Relaxed structures: I4/mmm In(001) on Pbcn BiVO4(010)

5 cells of In(001) on 2 of BiVO4(010), with [2-10] along [10-1]; the film is strained by +0.5% and −4.1% in the plane and +4.1% along its normal. The learned potential PET-MAD placed the film on the substrate, for up to three pairs of terminations. DFT then relaxed up to 6 Å on each side of the interface, with the rest of the substrate held and the rest of the film rigid, and the same atoms of each slab alone.

The interface (Bi16In25O64V16), relaxed in r2SCAN+rVV10:
121
Lattice="5.0138 5.2567 0 -5.0138 5.2567 0 0 0 48" pbc="T T F"
O 1.741 2.43 6.66
O -1.748 5.453 6.653
O 3.266 5.453 6.653
O 1.741 7.686 6.66
Bi 0.001 3.939 7.628
V -2.508 6.568 7.609
V 2.506 6.568 7.609
Bi 0.001 9.196 7.628
O -1.226 2.207 8.521
O -3.784 5.672 8.527
O 1.23 5.672 8.527
O -1.226 7.463 8.521
O 1.199 3.08 9.373
O -1.198 4.799 9.37
O 3.816 4.799 9.37
O 1.199 8.337 9.373
V -2.508 3.944 10.21
V 2.506 3.944 10.21
Bi 0 1.316 10.32
Bi 0 6.572 10.32
O -1.792 2.84 11.243
O -3.222 5.048 11.244
O 1.792 5.048 11.244
O -1.792 8.096 11.243
O 0.737 2.415 12.599
O -0.737 5.47 12.599
O 4.276 5.47 12.599
O 0.737 7.671 12.599
Bi -2.507 3.942 13.494
Bi 2.507 3.942 13.494
V 0 1.314 13.647
V 0 6.571 13.647
O -1.279 2.19 14.503
O -3.735 5.695 14.503
O 1.279 5.695 14.503
O -1.279 7.447 14.503
O 1.279 3.066 15.312
O -1.279 4.819 15.312
O 3.735 4.819 15.312
O 1.279 8.323 15.312
V 0 3.942 16.168
V 0 9.199 16.168
Bi -2.507 6.571 16.32
Bi 2.507 6.571 16.32
O -0.737 2.842 17.215
O -4.276 5.043 17.215
O 0.737 5.043 17.215
O -0.737 8.099 17.215
O 1.77 2.415 18.562
O -1.77 5.47 18.562
O 3.244 5.47 18.562
O 1.769 7.671 18.562
Bi 0 3.942 19.457
Bi 0 9.199 19.457
V -2.507 6.571 19.609
V 2.507 6.571 19.609
O -1.228 2.19 20.465
O -3.786 5.695 20.465
O 1.228 5.695 20.465
O -1.228 7.447 20.465
O 1.228 3.066 21.274
O -1.228 4.819 21.274
O 3.786 4.819 21.274
O 1.228 8.323 21.274
V -2.507 3.942 22.13
V 2.507 3.942 22.13
Bi 0 1.314 22.283
Bi 0 6.571 22.283
O -1.77 2.842 23.178
O -3.244 5.043 23.178
O 1.769 5.043 23.178
O -1.77 8.099 23.178
O 0.732 2.402 24.522
O 4.275 5.479 24.52
O -0.744 5.458 24.556
O 0.734 7.674 24.564
Bi -2.511 3.938 25.397
Bi 2.504 3.943 25.406
V -0.005 1.312 25.566
V -0.007 6.564 25.589
O -1.307 2.197 26.411
O -3.717 5.683 26.41
O 1.279 5.697 26.454
O -1.291 7.438 26.454
O 1.28 3.042 27.198
O 3.728 4.834 27.191
O -1.29 4.816 27.314
O 1.286 8.328 27.338
V 0.038 3.922 28.118
Bi -2.523 6.535 28.147
V -0.058 9.215 28.126
Bi 2.51 6.606 28.16
O -0.625 2.758 29.128
O -4.433 5.135 29.137
O 0.852 4.984 29.16
O -0.887 8.149 29.158
In -0.044 1.263 31.248
In 0.949 4.435 31.475
In -1.071 8.624 31.478
In -2.058 5.479 31.667
In 1.953 7.571 31.661
In -1.071 3.402 34.037
In -4.129 4.405 34.032
In 1.88 2.307 34.084
In 2.956 5.508 34.077
In -0.089 6.531 34.06
In -1.589 1.801 36.791
In 2.422 3.904 36.791
In -0.586 4.955 36.791
In -3.594 6.007 36.791
In 0.417 8.11 36.791
In 0.414 2.845 39.201
In -2.594 3.896 39.201
In 4.425 4.948 39.201
In 1.417 5.999 39.201
In -1.591 7.05 39.201
In -1.592 1.796 41.624
In 2.419 3.899 41.624
In -0.589 4.95 41.624
In -3.598 6.002 41.624
In 0.413 8.104 41.624

The strained slab of I4/mmm In(001) alone (In25), relaxed in r2SCAN+rVV10:
25
Lattice="5.0138 5.2567 0 -5.0138 5.2567 0 0 0 23.04" pbc="T T F"
In -0.023 1.223 6.399
In 0.979 4.377 6.399
In -2.028 5.433 6.398
In 1.984 7.534 6.4
In -1.025 8.585 6.398
In 1.988 2.271 8.908
In -1.021 3.323 8.907
In -4.03 4.374 8.909
In 2.989 5.425 8.907
In -0.018 6.477 8.906
In 0.038 1.219 11.516
In 1.04 4.373 11.516
In -1.968 5.424 11.516
In 2.043 7.527 11.516
In -0.965 8.578 11.516
In 2.041 2.262 13.925
In -0.968 3.314 13.925
In -3.976 4.365 13.925
In 3.043 5.416 13.925
In 0.035 6.468 13.925
In 0.034 1.214 16.348
In 1.037 4.367 16.348
In -1.971 5.419 16.348
In 2.04 7.521 16.348
In -0.968 8.573 16.348
